Relaxed structures from a DFT study of an adlayer of C6H6 on Si-terminated C49-TiSi2(021) (axes a < c < b)

They can include metastable forms and reference structures, such as a clean host or a free molecule. Learned potentials proposed many of the starting structures, and made any amorphous part.

A slab (C24H24Si60Ti30), relaxed in rev-vdW-DF2 with the first 50 atoms held:
138
Lattice="11.7086 0 0 -1.6479 11.592 0 0 0 27.5" pbc="T T F"
Si 1.822 2.099 6
Si 10.859 4.418 6
Si 8.188 6.736 6
Si 5.517 9.055 6
Si 2.845 11.373 6
Si 8.806 2.053 6.371
Si 6.135 4.371 6.371
Si 3.464 6.689 6.371
Si 0.793 9.008 6.371
Si 9.83 11.326 6.371
Ti 7.108 0.096 7.026
Ti 4.437 2.414 7.026
Ti 1.766 4.732 7.026
Ti -0.906 7.051 7.026
Ti 8.132 9.369 7.026
Ti 11.299 2.226 7.299
Ti 8.627 4.544 7.299
Ti 5.956 6.863 7.299
Ti 3.285 9.181 7.299
Ti 0.614 11.499 7.299
Si 9.6 0.269 7.954
Si 6.929 2.587 7.954
Si 4.258 4.906 7.954
Si 1.586 7.224 7.954
Si -1.085 9.543 7.954
Si 4.876 0.222 8.325
Si 2.205 2.541 8.325
Si -0.466 4.859 8.325
Si 8.571 7.177 8.325
Si 5.9 9.496 8.325
Si 0.732 0.844 9.162
Si 9.77 3.162 9.162
Si 7.098 5.481 9.162
Si 4.427 7.799 9.162
Si 1.756 10.117 9.162
Si 7.717 0.797 9.533
Si 5.045 3.115 9.533
Si 2.374 5.434 9.533
Si -0.297 7.752 9.533
Si 8.74 10.07 9.533
Ti 3.347 1.158 10.188
Ti 0.676 3.477 10.188
Ti 9.713 5.795 10.188
Ti 7.042 8.114 10.188
Ti 4.371 10.432 10.188
Ti 10.209 0.97 10.46
Ti 7.538 3.289 10.46
Ti 4.866 5.607 10.46
Ti 2.195 7.926 10.46
Ti -0.476 10.244 10.46
Si 5.844 1.337 11.134
Si 3.172 3.657 11.138
Si 0.502 5.975 11.137
Si 9.54 8.291 11.136
Si 6.865 10.611 11.135
Si 1.149 1.325 11.517
Si 10.186 3.642 11.514
Si 7.512 5.96 11.515
Si 4.844 8.277 11.517
Si 2.171 10.597 11.515
Si 8.713 1.943 12.313
Si 6.039 4.267 12.328
Si 3.371 6.58 12.324
Si 0.702 8.904 12.331
Si 9.739 11.221 12.329
Si 3.923 1.829 12.808
Si 1.251 4.145 12.813
Si 10.293 6.458 12.816
Si 7.624 8.78 12.801
Si 4.945 11.096 12.823
Ti 11.243 2.174 13.335
Ti 8.58 4.484 13.329
Ti 5.906 6.808 13.344
Ti 3.237 9.126 13.335
Ti 0.567 11.444 13.34
Ti 6.462 2.05 13.611
Ti 3.785 4.364 13.627
Ti 1.118 6.689 13.619
Ti 10.154 9.002 13.614
Ti 7.485 11.321 13.613
Si 8.475 7.075 14.35
Si 4.784 0.145 14.364
Si 2.108 2.438 14.358
Si -0.543 4.761 14.373
Si 5.834 9.391 14.36
Si 8.87 2.133 14.634
Si 6.226 4.455 14.644
Si 3.541 6.788 14.64
Si 9.911 11.431 14.642
Si 0.869 9.1 14.651
H 9.324 4.762 16.879
H 8.953 9.346 16.921
H 10.459 2.577 17.161
H 2.712 10.238 17.219
H 4.675 4.355 17.369
H 4.902 11.411 17.412
H 4.883 1.887 17.509
C 8.882 4.003 17.53
H 8.902 6.952 17.543
C 3.905 2.357 17.635
C 3.788 3.746 17.556
H 2.439 5.437 17.601
C 9.728 8.939 17.575
C 3.598 9.691 17.55
C 9.518 2.767 17.682
C 2.537 4.353 17.689
C 4.824 10.35 17.662
H 2.54 7.822 17.761
C 3.505 8.328 17.845
H -0.927 10.814 17.758
H 2.86 0.487 17.901
C 2.77 1.575 17.851
C 1.402 3.571 17.91
C 9.703 7.588 17.924
C 1.52 2.183 17.993
H 0.425 4.049 18.009
C -0.951 9.758 18.041
H 7.18 5.22 18.072
C 5.957 9.645 18.073
H 0.632 1.571 18.171
C 7.681 4.255 18.195
H 6.92 10.155 18.154
C 4.641 7.624 18.254
C 5.867 8.283 18.368
C 8.957 1.787 18.505
H 4.566 6.561 18.495
H 9.457 0.823 18.626
C 10.702 7.053 18.738
H 6.757 7.74 18.696
C 0.05 9.227 18.857
C 7.121 3.277 19.02
H 10.675 5.996 19.012
C 7.758 2.042 19.174
C 0.023 7.873 19.203
H 0.856 9.865 19.226
H 6.183 3.475 19.543
H 7.319 1.28 19.82
H 0.807 7.459 19.84

A slab (C24H24Si60Ti30), relaxed in rev-vdW-DF2 with the first 50 atoms held:
138
Lattice="11.7086 0 0 -1.6479 11.592 0 0 0 27.5" pbc="T T F"
Si 1.822 2.099 6
Si 10.859 4.418 6
Si 8.188 6.736 6
Si 5.517 9.055 6
Si 2.845 11.373 6
Si 8.806 2.053 6.371
Si 6.135 4.371 6.371
Si 3.464 6.689 6.371
Si 0.793 9.008 6.371
Si 9.83 11.326 6.371
Ti 7.108 0.096 7.026
Ti 4.437 2.414 7.026
Ti 1.766 4.732 7.026
Ti -0.906 7.051 7.026
Ti 8.132 9.369 7.026
Ti 11.299 2.226 7.299
Ti 8.627 4.544 7.299
Ti 5.956 6.863 7.299
Ti 3.285 9.181 7.299
Ti 0.614 11.499 7.299
Si 9.6 0.269 7.954
Si 6.929 2.587 7.954
Si 4.258 4.906 7.954
Si 1.586 7.224 7.954
Si -1.085 9.543 7.954
Si 4.876 0.222 8.325
Si 2.205 2.541 8.325
Si -0.466 4.859 8.325
Si 8.571 7.177 8.325
Si 5.9 9.496 8.325
Si 0.732 0.844 9.162
Si 9.77 3.162 9.162
Si 7.098 5.481 9.162
Si 4.427 7.799 9.162
Si 1.756 10.117 9.162
Si 7.717 0.797 9.533
Si 5.045 3.115 9.533
Si 2.374 5.434 9.533
Si -0.297 7.752 9.533
Si 8.74 10.07 9.533
Ti 3.347 1.158 10.188
Ti 0.676 3.477 10.188
Ti 9.713 5.795 10.188
Ti 7.042 8.114 10.188
Ti 4.371 10.432 10.188
Ti 10.209 0.97 10.46
Ti 7.538 3.289 10.46
Ti 4.866 5.607 10.46
Ti 2.195 7.926 10.46
Ti -0.476 10.244 10.46
Si 5.842 1.337 11.134
Si 3.173 3.656 11.136
Si 0.501 5.973 11.136
Si 9.539 8.294 11.135
Si 6.869 10.609 11.135
Si 1.147 1.323 11.515
Si 10.187 3.642 11.517
Si 7.514 5.961 11.514
Si 4.842 8.277 11.516
Si 2.173 10.598 11.516
Si 8.716 1.947 12.329
Si 6.044 4.265 12.321
Si 3.372 6.585 12.332
Si 0.701 8.902 12.321
Si 9.739 11.222 12.329
Si 3.924 1.827 12.813
Si 1.256 4.141 12.82
Si 10.291 6.466 12.805
Si 7.62 8.778 12.819
Si 4.956 11.097 12.801
Ti 11.251 2.17 13.342
Ti 8.577 4.494 13.333
Ti 5.91 6.804 13.335
Ti 3.235 9.131 13.342
Ti 0.567 11.445 13.334
Ti 6.46 2.047 13.615
Ti 3.795 4.367 13.617
Ti 1.116 6.687 13.611
Ti 10.158 9.006 13.618
Ti 7.485 11.32 13.613
Si 4.805 0.119 14.35
Si 2.127 2.443 14.371
Si -0.563 4.765 14.353
Si 8.497 7.078 14.366
Si 5.806 9.396 14.357
Si 8.884 2.155 14.643
Si 6.213 4.457 14.646
Si 0.872 9.1 14.642
Si 9.909 11.416 14.649
Si 3.548 6.782 14.65
H 6.735 11.482 16.871
H 2.197 4.48 16.966
H 0.997 6.654 16.955
H 7.286 6.708 17.115
H 8.564 4.589 17.299
H 3.857 1.393 17.375
H 6.773 9.061 17.383
H 0.151 11.575 17.363
C 3.919 0.328 17.615
C 1.328 4.625 17.612
C 0.651 5.846 17.605
C 6.82 5.834 17.578
C 1.12 11.131 17.605
C 7.487 11.086 17.558
C 7.539 4.639 17.676
H 6.06 0.367 17.916
H 10.086 1.411 17.879
H 0.3 9.154 17.892
C 7.508 9.722 17.85
C 1.206 9.765 17.891
C 3.509 11.344 17.917
H 4.945 6.838 17.969
C 10.09 0.345 18.121
C 5.509 5.905 18.055
C 2.445 9.189 18.188
C 3.596 9.98 18.203
H 7.51 2.582 18.338
C 6.946 3.515 18.258
H 1.403 2.625 18.424
C 0.876 3.583 18.425
C -0.477 6.028 18.407
H 10.694 6.979 18.385
H 2.507 8.122 18.416
H 4.565 9.538 18.443
C 4.917 4.781 18.634
C 5.636 3.588 18.735
C 8.474 9.204 18.714
H 8.482 8.137 18.947
H 3.891 4.835 19.005
C 9.412 11.418 18.982
H 5.172 2.712 19.194
C -0.25 3.765 19.232
C 10.782 4.987 19.222
C 9.428 10.053 19.279
H 0.101 0.486 19.424
H 9.897 5.124 19.846
H 11.103 2.954 19.871
H 10.187 9.653 19.954

A slab (C30H30Si60Ti30), relaxed in rev-vdW-DF2 with the first 50 atoms held:
150
Lattice="11.7086 0 0 -1.6479 11.592 0 0 0 27.5" pbc="T T F"
Si 1.822 2.099 6
Si 10.859 4.418 6
Si 8.188 6.736 6
Si 5.517 9.055 6
Si 2.845 11.373 6
Si 8.806 2.053 6.371
Si 6.135 4.371 6.371
Si 3.464 6.689 6.371
Si 0.793 9.008 6.371
Si 9.83 11.326 6.371
Ti 7.108 0.096 7.026
Ti 4.437 2.414 7.026
Ti 1.766 4.732 7.026
Ti -0.906 7.051 7.026
Ti 8.132 9.369 7.026
Ti 11.299 2.226 7.299
Ti 8.627 4.544 7.299
Ti 5.956 6.863 7.299
Ti 3.285 9.181 7.299
Ti 0.614 11.499 7.299
Si 9.6 0.269 7.954
Si 6.929 2.587 7.954
Si 4.258 4.906 7.954
Si 1.586 7.224 7.954
Si -1.085 9.543 7.954
Si 4.876 0.222 8.325
Si 2.205 2.541 8.325
Si -0.466 4.859 8.325
Si 8.571 7.177 8.325
Si 5.9 9.496 8.325
Si 0.732 0.844 9.162
Si 9.77 3.162 9.162
Si 7.098 5.481 9.162
Si 4.427 7.799 9.162
Si 1.756 10.117 9.162
Si 7.717 0.797 9.533
Si 5.045 3.115 9.533
Si 2.374 5.434 9.533
Si -0.297 7.752 9.533
Si 8.74 10.07 9.533
Ti 3.347 1.158 10.188
Ti 0.676 3.477 10.188
Ti 9.713 5.795 10.188
Ti 7.042 8.114 10.188
Ti 4.371 10.432 10.188
Ti 10.209 0.97 10.46
Ti 7.538 3.289 10.46
Ti 4.866 5.607 10.46
Ti 2.195 7.926 10.46
Ti -0.476 10.244 10.46
Si 5.864 1.335 11.126
Si 3.189 3.649 11.113
Si 0.496 5.969 11.105
Si 9.536 8.294 11.137
Si 6.868 10.611 11.14
Si 1.103 1.296 11.474
Si 10.153 3.603 11.5
Si 7.511 5.952 11.521
Si 4.842 8.271 11.527
Si 2.149 10.551 11.462
Si 8.694 1.932 12.325
Si 6.037 4.273 12.331
Si 3.364 6.565 12.3
Si 0.689 8.88 12.317
Si 9.707 11.203 12.319
Si 3.923 1.831 12.746
Si 1.291 4.156 12.688
Si 10.308 6.463 12.82
Si 7.615 8.775 12.836
Si 4.963 11.112 12.868
Ti 0.521 11.403 13.205
Ti 3.218 9.139 13.338
Ti 11.287 2.17 13.382
Ti 8.598 4.501 13.385
Ti 5.901 6.804 13.378
Ti 1.147 6.681 13.523
Ti 6.447 2.075 13.574
Ti 3.758 4.383 13.558
Ti 10.17 9.007 13.611
Ti 7.479 11.335 13.612
Si 4.626 0.023 14.22
Si -0.439 4.66 14.287
Si 2.187 2.23 14.371
Si 8.525 7.082 14.378
Si 5.832 9.42 14.394
Si 3.577 6.931 14.65
Si 0.902 9.159 14.632
Si 9.92 11.443 14.636
Si 8.87 2.143 14.651
Si 6.181 4.484 14.651
H 2.495 4.479 15.232
H 0.487 6.876 15.308
C 2.279 5.567 15.553
C 0.71 5.747 15.57
H 5.135 1.968 15.731
C 4.501 1.04 15.865
C 3.035 1.523 16.033
H 2.414 0.606 16.178
H 6.725 7.95 16.813
C 0.077 5.743 16.919
H 4.021 5.658 16.931
H 10.692 5.719 16.945
C 2.932 5.757 16.891
C 4.977 0.385 17.131
H 4.051 11.157 17.07
H 7.46 5.622 17.249
H 9.878 8.93 17.155
C 2.907 2.338 17.289
H 2.161 3.134 17.352
H 0.402 10.016 17.372
H 9.229 3.933 17.664
C 6.404 7.441 17.726
C 9.4 2.868 17.835
H -0.16 3.063 17.822
H 7.29 2.372 17.88
C 10.706 2.377 17.926
C 8.313 1.996 17.963
C 2.229 5.933 18.037
C 6.816 6.13 17.973
C 10.928 1.016 18.142
C 0.791 5.873 18.059
C 10.426 8.872 18.101
H 0.24 0.631 18.216
C 8.539 0.636 18.185
C -0.029 9.476 18.22
C 9.842 0.146 18.274
C 4.575 0.889 18.319
H 6.045 11.546 18.282
C 3.653 2.013 18.37
H 5.245 9.118 18.433
H 8.368 10.674 18.446
C 5.577 8.097 18.638
H 0.27 5.924 19.016
H 2.775 6.044 18.975
C 6.405 5.474 19.136
H 8.893 7.721 19.097
C 9.876 8.187 19.187
H 4.957 0.474 19.256
H 3.532 2.563 19.307
H 6.727 4.448 19.331
C 0.683 9.383 19.417
H 1.665 9.855 19.5
C 5.17 7.446 19.805
C 5.584 6.136 20.054
C -1.123 8.099 20.387
H 4.525 7.96 20.521
C 0.137 8.693 20.501
H 5.266 5.627 20.966
H 10.154 7.565 21.236
H 0.691 8.621 21.439

A slab (C30H30Si60Ti30), relaxed in rev-vdW-DF2 with the first 50 atoms held:
150
Lattice="11.7086 0 0 -1.6479 11.592 0 0 0 27.5" pbc="T T F"
Si 1.822 2.099 6
Si 10.859 4.418 6
Si 8.188 6.736 6
Si 5.517 9.055 6
Si 2.845 11.373 6
Si 8.806 2.053 6.371
Si 6.135 4.371 6.371
Si 3.464 6.689 6.371
Si 0.793 9.008 6.371
Si 9.83 11.326 6.371
Ti 7.108 0.096 7.026
Ti 4.437 2.414 7.026
Ti 1.766 4.732 7.026
Ti -0.906 7.051 7.026
Ti 8.132 9.369 7.026
Ti 11.299 2.226 7.299
Ti 8.627 4.544 7.299
Ti 5.956 6.863 7.299
Ti 3.285 9.181 7.299
Ti 0.614 11.499 7.299
Si 9.6 0.269 7.954
Si 6.929 2.587 7.954
Si 4.258 4.906 7.954
Si 1.586 7.224 7.954
Si -1.085 9.543 7.954
Si 4.876 0.222 8.325
Si 2.205 2.541 8.325
Si -0.466 4.859 8.325
Si 8.571 7.177 8.325
Si 5.9 9.496 8.325
Si 0.732 0.844 9.162
Si 9.77 3.162 9.162
Si 7.098 5.481 9.162
Si 4.427 7.799 9.162
Si 1.756 10.117 9.162
Si 7.717 0.797 9.533
Si 5.045 3.115 9.533
Si 2.374 5.434 9.533
Si -0.297 7.752 9.533
Si 8.74 10.07 9.533
Ti 3.347 1.158 10.188
Ti 0.676 3.477 10.188
Ti 9.713 5.795 10.188
Ti 7.042 8.114 10.188
Ti 4.371 10.432 10.188
Ti 10.209 0.97 10.46
Ti 7.538 3.289 10.46
Ti 4.866 5.607 10.46
Ti 2.195 7.926 10.46
Ti -0.476 10.244 10.46
Si 5.864 1.333 11.127
Si 3.189 3.648 11.114
Si 0.497 5.969 11.105
Si 9.537 8.293 11.135
Si 6.866 10.612 11.139
Si 1.103 1.295 11.473
Si 10.153 3.603 11.499
Si 7.511 5.952 11.521
Si 4.841 8.271 11.526
Si 2.149 10.552 11.462
Si 8.695 1.932 12.323
Si 6.037 4.274 12.334
Si 3.363 6.565 12.298
Si 0.691 8.88 12.319
Si 9.707 11.203 12.318
Si 1.288 4.155 12.689
Si 3.924 1.829 12.752
Si 10.31 6.462 12.817
Si 7.618 8.776 12.826
Si 4.961 11.109 12.878
Ti 0.52 11.402 13.204
Ti 3.218 9.138 13.337
Ti 11.286 2.169 13.377
Ti 8.599 4.502 13.384
Ti 5.902 6.805 13.378
Ti 1.149 6.678 13.525
Ti 6.452 2.074 13.571
Ti 3.756 4.383 13.559
Ti 10.17 9.007 13.609
Ti 7.479 11.334 13.61
Si 4.622 0.025 14.23
Si -0.447 4.657 14.287
Si 2.178 2.231 14.366
Si 8.524 7.087 14.37
Si 5.845 9.408 14.394
Si 8.872 2.143 14.649
Si 3.574 6.932 14.647
Si 0.907 9.16 14.636
Si 9.917 11.445 14.635
Si 6.186 4.479 14.654
H 2.483 4.472 15.223
H 0.473 6.872 15.302
C 2.267 5.562 15.539
C 0.699 5.741 15.567
H 5.112 1.94 15.78
C 4.465 1.022 15.888
C 2.999 1.513 16.034
H 2.374 0.596 16.166
H 6.831 6.832 16.744
C 0.08 5.746 16.923
H 4.019 5.65 16.901
C 2.931 5.765 16.868
H 10.696 5.707 16.963
H 3.957 11.096 17.102
C 4.899 0.338 17.155
H -0.392 9.889 17.173
C 2.853 2.319 17.295
H 9.236 8.543 17.308
H 2.116 3.124 17.351
H 6.105 9.087 17.462
H 9.057 3.971 17.61
C 6.395 6.969 17.737
C 9.254 2.913 17.808
H -0.309 3.147 17.757
H 7.155 2.377 17.904
C 10.57 2.45 17.892
C 8.188 2.025 17.979
C 2.242 5.965 18.018
C 10.822 1.1 18.143
C 0.805 5.901 18.053
C 5.985 8.24 18.144
C -0.626 9.345 18.093
H 0.143 0.738 18.211
C 8.443 0.676 18.233
C 9.91 8.589 18.169
C 9.757 0.212 18.315
C 4.472 0.828 18.341
H 6.565 4.88 18.27
C 3.568 1.967 18.388
H 5.963 11.574 18.363
H 8.308 10.748 18.512
C 6.247 5.875 18.594
H 2.799 6.088 18.949
H 0.29 5.957 19.014
H 1.167 9.985 19.108
C 0.249 9.396 19.179
H 4.82 0.387 19.279
H 3.433 2.503 19.331
C 9.605 7.89 19.34
H 8.683 7.309 19.403
C 5.427 8.418 19.411
H 5.108 9.412 19.735
C 5.69 6.054 19.863
C 5.281 7.326 20.27
C -0.054 8.694 20.348
C 10.478 7.945 20.429
H 5.576 5.201 20.534
H 0.627 8.734 21.201
H 10.237 7.403 21.346
H 4.848 7.467 21.262

A slab (C30H30Si60Ti30), relaxed in rev-vdW-DF2 with the first 50 atoms held:
150
Lattice="11.7086 0 0 -1.6479 11.592 0 0 0 27.5" pbc="T T F"
Si 1.822 2.099 6
Si 10.859 4.418 6
Si 8.188 6.736 6
Si 5.517 9.055 6
Si 2.845 11.373 6
Si 8.806 2.053 6.371
Si 6.135 4.371 6.371
Si 3.464 6.689 6.371
Si 0.793 9.008 6.371
Si 9.83 11.326 6.371
Ti 7.108 0.096 7.026
Ti 4.437 2.414 7.026
Ti 1.766 4.732 7.026
Ti -0.906 7.051 7.026
Ti 8.132 9.369 7.026
Ti 11.299 2.226 7.299
Ti 8.627 4.544 7.299
Ti 5.956 6.863 7.299
Ti 3.285 9.181 7.299
Ti 0.614 11.499 7.299
Si 9.6 0.269 7.954
Si 6.929 2.587 7.954
Si 4.258 4.906 7.954
Si 1.586 7.224 7.954
Si -1.085 9.543 7.954
Si 4.876 0.222 8.325
Si 2.205 2.541 8.325
Si -0.466 4.859 8.325
Si 8.571 7.177 8.325
Si 5.9 9.496 8.325
Si 0.732 0.844 9.162
Si 9.77 3.162 9.162
Si 7.098 5.481 9.162
Si 4.427 7.799 9.162
Si 1.756 10.117 9.162
Si 7.717 0.797 9.533
Si 5.045 3.115 9.533
Si 2.374 5.434 9.533
Si -0.297 7.752 9.533
Si 8.74 10.07 9.533
Ti 3.347 1.158 10.188
Ti 0.676 3.477 10.188
Ti 9.713 5.795 10.188
Ti 7.042 8.114 10.188
Ti 4.371 10.432 10.188
Ti 10.209 0.97 10.46
Ti 7.538 3.289 10.46
Ti 4.866 5.607 10.46
Ti 2.195 7.926 10.46
Ti -0.476 10.244 10.46
Si 5.863 1.335 11.125
Si 3.19 3.648 11.113
Si 0.496 5.97 11.105
Si 9.536 8.294 11.137
Si 6.868 10.61 11.139
Si 1.103 1.296 11.474
Si 10.153 3.602 11.5
Si 7.511 5.952 11.522
Si 4.841 8.27 11.527
Si 2.149 10.551 11.462
Si 8.695 1.932 12.325
Si 6.037 4.273 12.332
Si 3.362 6.564 12.303
Si 0.689 8.88 12.316
Si 9.707 11.203 12.317
Si 3.922 1.83 12.747
Si 1.292 4.156 12.686
Si 10.306 6.463 12.821
Si 7.615 8.774 12.836
Si 4.964 11.11 12.866
Ti 0.521 11.403 13.205
Ti 3.218 9.136 13.338
Ti 11.287 2.17 13.382
Ti 8.597 4.5 13.384
Ti 5.901 6.803 13.379
Ti 1.143 6.682 13.524
Ti 6.449 2.074 13.573
Ti 3.758 4.381 13.56
Ti 10.17 9.007 13.611
Ti 7.479 11.334 13.611
Si 4.629 0.021 14.216
Si -0.436 4.658 14.282
Si 2.189 2.229 14.375
Si 8.523 7.083 14.379
Si 5.832 9.419 14.394
Si 8.87 2.142 14.649
Si 0.903 9.159 14.631
Si 9.919 11.443 14.634
Si 6.182 4.483 14.652
Si 3.576 6.926 14.653
H 2.495 4.472 15.225
H 0.491 6.869 15.322
C 2.284 5.559 15.557
C 0.714 5.739 15.572
H 5.134 1.958 15.74
C 4.502 1.029 15.866
C 3.034 1.507 16.033
H 2.413 0.587 16.166
H 6.744 7.995 16.828
H 4.02 5.64 16.944
C 0.074 5.702 16.917
C 2.929 5.724 16.903
H 10.689 5.682 16.936
C 4.974 0.362 17.127
H 10.202 9.104 17.056
H 4.049 11.135 17.06
H 7.531 5.68 17.243
C 2.899 2.308 17.297
H 2.15 3.101 17.365
H 0.78 9.993 17.502
H 9.23 3.873 17.737
C 6.412 7.46 17.722
C 8.326 1.919 17.945
H 7.3 2.29 17.869
C 9.407 2.802 17.867
H -0.155 3.014 17.886
C 10.715 2.318 17.951
C 2.22 5.86 18.05
C 6.853 6.155 17.958
C -1.041 8.951 18.035
C 8.56 0.551 18.11
C 10.945 0.95 18.113
C 0.782 5.793 18.064
C 9.865 0.067 18.193
H 0.259 0.57 18.185
H 6.07 11.452 18.166
C 4.567 0.853 18.319
C 0.241 9.446 18.281
H 8.397 10.59 18.321
C 3.641 1.973 18.378
H 5.186 9.09 18.427
C 5.541 8.075 18.622
H 8.976 7.875 18.843
H 0.257 5.817 19.02
H 2.761 5.949 18.993
C 9.981 8.258 19.034
C 6.425 5.466 19.095
H 4.943 0.426 19.253
H 3.515 2.513 19.32
H 6.768 4.446 19.28
C 0.845 9.235 19.522
H 1.849 9.621 19.708
C 5.119 7.392 19.764
C 5.56 6.088 20
C -1.125 8.052 20.277
H 4.439 7.874 20.47
C 0.162 8.536 20.52
H 5.229 5.552 20.892
H 10.045 7.511 21.059
H 0.632 8.374 21.492

A slab (C30H30Si60Ti30), relaxed in rev-vdW-DF2 with the first 50 atoms held:
150
Lattice="11.7086 0 0 -1.6479 11.592 0 0 0 27.5" pbc="T T F"
Si 1.822 2.099 6
Si 10.859 4.418 6
Si 8.188 6.736 6
Si 5.517 9.055 6
Si 2.845 11.373 6
Si 8.806 2.053 6.371
Si 6.135 4.371 6.371
Si 3.464 6.689 6.371
Si 0.793 9.008 6.371
Si 9.83 11.326 6.371
Ti 7.108 0.096 7.026
Ti 4.437 2.414 7.026
Ti 1.766 4.732 7.026
Ti -0.906 7.051 7.026
Ti 8.132 9.369 7.026
Ti 11.299 2.226 7.299
Ti 8.627 4.544 7.299
Ti 5.956 6.863 7.299
Ti 3.285 9.181 7.299
Ti 0.614 11.499 7.299
Si 9.6 0.269 7.954
Si 6.929 2.587 7.954
Si 4.258 4.906 7.954
Si 1.586 7.224 7.954
Si -1.085 9.543 7.954
Si 4.876 0.222 8.325
Si 2.205 2.541 8.325
Si -0.466 4.859 8.325
Si 8.571 7.177 8.325
Si 5.9 9.496 8.325
Si 0.732 0.844 9.162
Si 9.77 3.162 9.162
Si 7.098 5.481 9.162
Si 4.427 7.799 9.162
Si 1.756 10.117 9.162
Si 7.717 0.797 9.533
Si 5.045 3.115 9.533
Si 2.374 5.434 9.533
Si -0.297 7.752 9.533
Si 8.74 10.07 9.533
Ti 3.347 1.158 10.188
Ti 0.676 3.477 10.188
Ti 9.713 5.795 10.188
Ti 7.042 8.114 10.188
Ti 4.371 10.432 10.188
Ti 10.209 0.97 10.46
Ti 7.538 3.289 10.46
Ti 4.866 5.607 10.46
Ti 2.195 7.926 10.46
Ti -0.476 10.244 10.46
Si 5.889 1.331 11.143
Si 3.166 3.675 11.139
Si 0.493 5.964 11.187
Si 9.552 8.292 11.151
Si 6.864 10.645 11.168
Si 7.49 5.921 11.442
Si 1.098 1.283 11.457
Si 10.169 3.604 11.475
Si 4.78 8.254 11.454
Si 2.164 10.534 11.45
Si 6.026 4.223 12.298
Si 3.316 6.55 12.285
Si 0.672 8.871 12.321
Si 9.677 11.166 12.31
Si 8.718 1.934 12.365
Si 3.979 1.838 12.734
Si 7.618 8.795 12.766
Si 1.283 4.141 13.036
Si 10.271 6.482 12.992
Si 4.988 11.117 13.044
Ti 5.843 6.748 13.139
Ti 8.549 4.499 13.213
Ti 0.583 11.411 13.157
Ti 11.293 2.147 13.273
Ti 3.239 9.125 13.322
Ti 6.507 2.098 13.613
Ti 3.845 4.408 13.559
Ti 1.138 6.713 13.602
Ti 10.146 9.073 13.71
Ti 7.511 11.418 13.703
Si 5.72 9.087 14.238
Si 4.589 0.031 14.268
Si 2.215 2.242 14.289
Si 11.015 4.609 14.345
Si 8.178 6.928 14.264
Si 0.124 0.004 14.573
Si 6.295 4.564 14.622
Si 3.577 6.835 14.595
Si 0.944 9.183 14.624
Si 8.957 2.335 14.768
H 5.199 2.093 15.574
C 4.538 1.202 15.826
C 9.288 8.654 15.76
C 7.951 7.957 15.898
C 6.691 8.865 15.932
C 9.412 10.098 15.945
C 3.106 1.796 16
H 9.536 5.176 16.145
C 10.407 4.472 16.184
H 10.117 8.083 16.193
C 6.946 10.292 16.234
C 8.181 10.869 16.226
H 2.455 0.948 16.323
C 9.828 3.054 16.396
H 10.703 2.361 16.478
H 6.088 10.905 16.53
H 9.941 0.299 16.592
H 5.951 8.448 16.632
H -1.453 10.354 16.606
H 7.929 7.306 16.79
C 3.109 2.809 17.111
H 2.402 3.645 17.085
C 5.042 0.714 17.155
H 0.407 5.507 17.244
H 4.045 11.428 17.205
C -0.472 4.866 17.373
H 4.235 5.559 17.374
C 9.089 3.018 17.704
H 2.885 7.617 17.741
H 8.203 2.385 17.822
C 4.63 6.37 17.988
H 1.551 10.173 17.997
C 3.909 2.613 18.185
C 3.873 7.525 18.198
H 0.503 7.917 18.222
C 4.755 1.432 18.266
H 6.496 5.353 18.378
C 0.539 10.073 18.397
C -0.048 8.812 18.522
C 10.808 4.501 18.604
C 5.903 6.255 18.552
H 1.938 0.61 18.684
C 9.59 3.714 18.753
C -0.172 11.217 18.775
H 3.889 3.312 19.025
C 4.386 8.566 18.975
C 10.36 8.692 19.018
H 9.902 7.703 19.1
H 3.789 9.464 19.146
H 5.159 1.135 19.238
C 6.418 7.298 19.324
C -1.474 11.096 19.267
C 9.646 9.834 19.385
H 11.322 0.399 19.548
H -0.361 4.821 19.5
C 5.661 8.452 19.535
H 9.11 3.662 19.734
H 7.414 7.209 19.763
H 8.623 9.743 19.754
H 6.062 9.266 20.142
